Relaxed surfaces of NiCu4Mg4O9 (C2/m)

Miller indices refer to the conventional cell with roughly a = 27.6 Å, b = 4.1 Å, c = 3.1 Å, beta = 92.5°. A slab's termination, or an adsorbate's site, needn't be the most stable one. Unless it was free, the lattice is the bulk crystal's, which may come from another functional.

A (80-1) slab (40 Cu, 40 Mg, 10 Ni and 90 O atoms), relaxed in r2SCAN:
180
Lattice="8.1478 0 0 -2.0317 18.0457 0 0 0 24.5727" pbc="T T F"
O -0.004 2.076 7.261
O 4.07 2.076 7.261
Cu -0.002 4.013 7.33
Cu 4.072 4.013 7.33
O 2.033 4.098 7.331
O 6.107 4.098 7.331
Mg 2.033 2.058 7.494
Mg 6.107 2.058 7.494
Cu 2.028 6.007 7.483
Cu 6.102 6.007 7.483
O 2.035 7.977 7.479
O 6.109 7.977 7.479
Cu 2.04 9.921 7.502
Cu 6.114 9.921 7.502
O 0.001 9.983 7.498
O 4.075 9.983 7.498
Mg 4.07 0 7.608
Mg 8.143 0 7.608
O 0.001 18.018 7.6
O 4.075 18.018 7.6
O -0.004 5.938 7.72
O 4.07 5.938 7.72
Ni -0.003 7.986 7.709
Ni 4.07 7.986 7.709
Cu -0.001 11.889 7.736
Cu 4.073 11.889 7.736
O 2.038 15.919 7.758
O 6.112 15.919 7.758
Mg 0.001 15.973 7.811
Mg 4.075 15.973 7.811
O 2.037 11.829 7.898
O 6.111 11.829 7.898
O 0.001 13.838 7.898
O 4.074 13.838 7.898
Mg 2.037 13.889 7.93
Mg 6.111 13.889 7.93
O 2.032 2.12 9.608
O 6.105 2.12 9.608
O -0.005 0.118 9.665
O 4.069 0.118 9.665
O -0.001 7.982 9.724
O 4.073 7.982 9.724
Mg 2.032 0.088 9.814
Mg 6.106 0.088 9.814
Cu -0.004 2.06 9.759
Cu 4.07 2.06 9.759
Cu 2.027 4.025 9.887
Cu 6.101 4.025 9.887
Ni 0.001 5.941 9.89
Ni 4.075 5.941 9.89
O 2.037 5.976 9.898
O 6.111 5.976 9.898
Cu 2.042 7.909 9.928
Cu 6.116 7.909 9.928
O 0.001 16.038 9.904
O 4.075 16.038 9.904
Mg 2.038 16.058 9.91
Mg 6.112 16.058 9.91
O 2.038 13.913 10.038
O 6.112 13.913 10.038
Cu 0 9.886 10.083
Cu 4.073 9.886 10.083
Mg 2.038 11.832 10.109
Mg 6.111 11.832 10.109
Mg 0.001 13.927 10.066
Mg 4.075 13.927 10.066
O -0.005 3.932 10.177
O 4.069 3.932 10.177
O 2.038 9.799 10.302
O 6.112 9.799 10.302
O 0.001 11.821 10.28
O 4.075 11.821 10.28
O 2.032 0.125 11.944
O 6.106 0.125 11.944
O 0.002 5.995 12.015
O 4.076 5.995 12.015
O 2.038 16.159 11.966
O 6.112 16.159 11.966
Cu -0.004 0.054 12.123
Cu 4.07 0.054 12.123
Mg 0.001 16.126 12.138
Mg 4.075 16.126 12.138
O 0.001 14.046 12.203
Mg 2.038 14.039 12.211
O 4.075 14.046 12.203
Mg 6.112 14.039 12.211
Cu 2.027 2.021 12.317
Cu 6.1 2.021 12.317
Ni -0.001 3.962 12.286
O 2.036 3.962 12.286
Ni 4.072 3.962 12.286
O 6.109 3.962 12.286
Cu 2.044 5.903 12.255
Cu 6.118 5.903 12.255
Cu 0.001 7.87 12.45
Cu 4.075 7.87 12.45
Mg 2.038 9.844 12.435
Mg 6.112 9.844 12.435
Mg 0.001 11.93 12.361
O 2.038 11.923 12.37
Mg 4.075 11.93 12.361
O 6.112 11.923 12.37
O -0.005 1.929 12.558
O 4.069 1.929 12.558
O 2.039 7.799 12.629
O 6.113 7.799 12.629
O 0.001 9.81 12.606
O 4.075 9.81 12.606
O 2.039 14.148 14.293
O 6.113 14.148 14.293
O 0.002 16.17 14.271
O 4.075 16.17 14.271
O 0.002 3.992 14.396
O 4.076 3.992 14.396
Mg 2.039 12.042 14.507
Mg 6.113 12.042 14.507
O 0.002 12.056 14.535
O 4.076 12.056 14.535
Mg 0.002 14.137 14.463
Mg 4.076 14.137 14.463
Cu 2.04 16.083 14.49
Cu 6.114 16.083 14.49
Cu 2.029 0.015 14.645
Cu 6.103 0.015 14.645
O 2.034 1.948 14.675
O 6.108 1.948 14.675
Ni -0.004 1.982 14.683
Ni 4.07 1.982 14.683
Cu 2.044 3.898 14.686
Cu 6.118 3.898 14.686
Mg 0.002 9.912 14.663
O 2.039 9.931 14.669
Mg 4.076 9.912 14.663
O 6.112 9.931 14.669
Cu 0.001 5.864 14.814
Cu 4.075 5.864 14.814
Mg 2.039 7.836 14.758
Mg 6.113 7.836 14.758
O 2.041 17.987 14.848
O 6.114 17.987 14.848
O 0.002 7.805 14.907
O 4.076 7.805 14.907
O 2.04 5.804 14.964
O 6.113 5.804 14.964
Mg 0.002 12.08 16.642
Mg 4.076 12.08 16.642
O 2.039 12.131 16.675
O 6.113 12.131 16.675
O 0.002 14.14 16.675
O 4.076 14.14 16.675
O 0.002 10.05 16.815
Mg 2.039 9.996 16.762
O 4.076 10.05 16.815
Mg 6.113 9.996 16.762
Cu 2.041 14.08 16.837
Cu 6.114 14.08 16.837
O 0.001 1.985 16.853
O 4.075 1.985 16.853
Ni 2.043 17.983 16.864
Ni 6.117 17.983 16.864
Mg 0.002 7.923 16.965
Mg 4.075 7.923 16.965
O 2.038 7.951 16.973
O 6.112 7.951 16.973
Cu 2.043 1.917 17.09
Cu 6.117 1.917 17.09
Mg 2.038 5.865 17.078
Mg 6.112 5.865 17.078
Cu 0 16.048 17.071
O 2.039 15.987 17.074
Cu 4.074 16.048 17.071
O 6.112 15.987 17.074
O 0.004 17.992 17.094
O 4.078 17.992 17.094
O 2.038 3.825 17.241
O 6.112 3.825 17.241
Cu -0.001 3.91 17.242
Cu 4.073 3.91 17.242
O 0.001 5.848 17.312
O 4.075 5.848 17.312

A (60-1) slab (32 Cu, 32 Mg, 8 Ni and 72 O atoms), relaxed in r2SCAN:
144
Lattice="8.1478 0 0 2.0429 16.2356 0 0 0 24.2446" pbc="T T F"
O 2.038 14.194 7.164
Mg 4.075 14.188 7.236
O 6.112 14.194 7.164
Mg 8.149 14.188 7.236
O 4.074 12.241 7.723
O 8.148 12.241 7.723
Mg 2.038 12.295 7.732
Mg 6.111 12.295 7.732
Cu 2.039 8.388 7.833
O 4.074 8.436 7.793
Cu 6.112 8.388 7.833
O 8.148 8.436 7.793
Cu 4.073 10.325 7.833
Cu 8.147 10.325 7.833
O 2.038 10.3 8
O 6.112 10.3 8
O 2.035 6.499 8.117
O 6.109 6.499 8.117
Cu 2.028 4.591 8.394
Cu 6.102 4.591 8.394
Ni 4.069 6.549 8.358
Ni 8.143 6.549 8.358
Cu 4.07 2.638 8.511
Cu 8.144 2.638 8.511
O 2.031 2.705 8.489
O 6.105 2.705 8.489
O 4.069 0.746 8.737
O 8.143 0.746 8.737
O 4.069 4.562 8.653
O 8.143 4.562 8.653
Mg 2.032 0.77 8.977
Mg 6.106 0.77 8.977
Mg 2.038 14.938 9.132
Mg 6.112 14.938 9.132
O 4.075 14.889 9.159
O 8.149 14.889 9.159
O 2.038 12.712 9.776
Mg 4.075 12.744 9.802
O 6.112 12.712 9.776
Mg 8.149 12.744 9.802
Mg 2.038 10.677 10.193
Mg 6.112 10.677 10.193
O 4.073 6.838 10.354
O 8.146 6.838 10.354
O 4.075 10.69 10.368
O 8.149 10.69 10.368
Cu 4.073 8.761 10.467
Cu 8.147 8.761 10.467
Cu 2.042 6.791 10.58
Cu 6.116 6.791 10.58
O 2.038 8.709 10.692
O 6.112 8.709 10.692
Ni 4.074 4.848 10.808
Ni 8.148 4.848 10.808
O 2.036 4.878 10.809
O 6.11 4.878 10.809
O 2.031 1.018 11.025
O 6.105 1.018 11.025
Cu 2.025 2.953 11.07
Cu 6.099 2.953 11.07
Cu 4.069 0.972 11.155
Cu 8.143 0.972 11.155
O 2.038 15.261 11.229
O 6.112 15.261 11.229
O 4.068 2.893 11.357
O 8.142 2.893 11.357
Mg 4.075 15.257 11.454
Mg 8.149 15.257 11.454
Mg 2.038 13.213 11.842
O 4.075 13.22 11.845
Mg 6.112 13.213 11.842
O 8.149 13.22 11.845
O 2.038 11.117 12.4
Mg 4.075 11.124 12.402
O 6.112 11.117 12.4
Mg 8.149 11.124 12.402
Mg 2.038 9.08 12.791
Mg 6.112 9.08 12.791
O 4.077 5.209 12.888
O 8.15 5.209 12.888
O 4.075 9.076 13.016
O 8.149 9.076 13.016
Cu 4.075 7.129 13.089
Cu 8.149 7.129 13.089
Cu 2.045 5.149 13.174
Cu 6.119 5.149 13.174
O 2.039 7.083 13.219
O 6.113 7.083 13.219
O 2.034 3.224 13.436
O 6.108 3.224 13.436
Ni 4.071 3.253 13.437
Ni 8.144 3.253 13.437
O 4.075 15.628 13.553
O 8.149 15.628 13.553
Cu 2.028 1.311 13.665
Cu 6.102 1.311 13.665
Cu 2.04 15.577 13.777
Cu 6.114 15.577 13.777
O 4.072 1.263 13.89
O 8.146 1.263 13.89
O 2.039 13.648 13.877
O 6.112 13.648 13.877
Mg 4.076 13.66 14.052
Mg 8.149 13.66 14.052
Mg 2.039 11.593 14.443
Mg 6.112 11.593 14.443
O 4.075 11.625 14.469
O 8.149 11.625 14.469
O 2.038 9.448 15.086
Mg 4.075 9.399 15.112
O 6.112 9.448 15.086
Mg 8.149 9.399 15.112
Mg 2.038 7.331 15.268
Mg 6.112 7.331 15.268
O 4.075 7.356 15.508
O 8.149 7.356 15.508
O 4.075 3.54 15.591
O 8.149 3.54 15.591
Cu 4.074 5.464 15.734
Cu 8.148 5.464 15.734
O 2.039 5.397 15.755
O 6.113 5.397 15.755
Ni 4.075 1.553 15.886
Ni 8.149 1.553 15.886
Cu 2.042 3.511 15.851
Cu 6.116 3.511 15.851
O 2.035 1.603 16.127
O 6.109 1.603 16.127
O 4.076 14.037 16.245
O 8.149 14.037 16.245
Cu 2.04 14.013 16.412
Cu 6.114 14.013 16.412
Cu 4.075 15.949 16.412
Cu 8.149 15.949 16.412
Mg 4.076 12.042 16.512
Mg 8.15 12.042 16.512
O 2.039 12.097 16.521
O 6.113 12.097 16.521
O 2.039 15.902 16.452
O 6.113 15.902 16.452
Mg 2.039 10.149 17.008
Mg 6.113 10.149 17.008
O 4.076 10.143 17.081
O 8.149 10.143 17.081
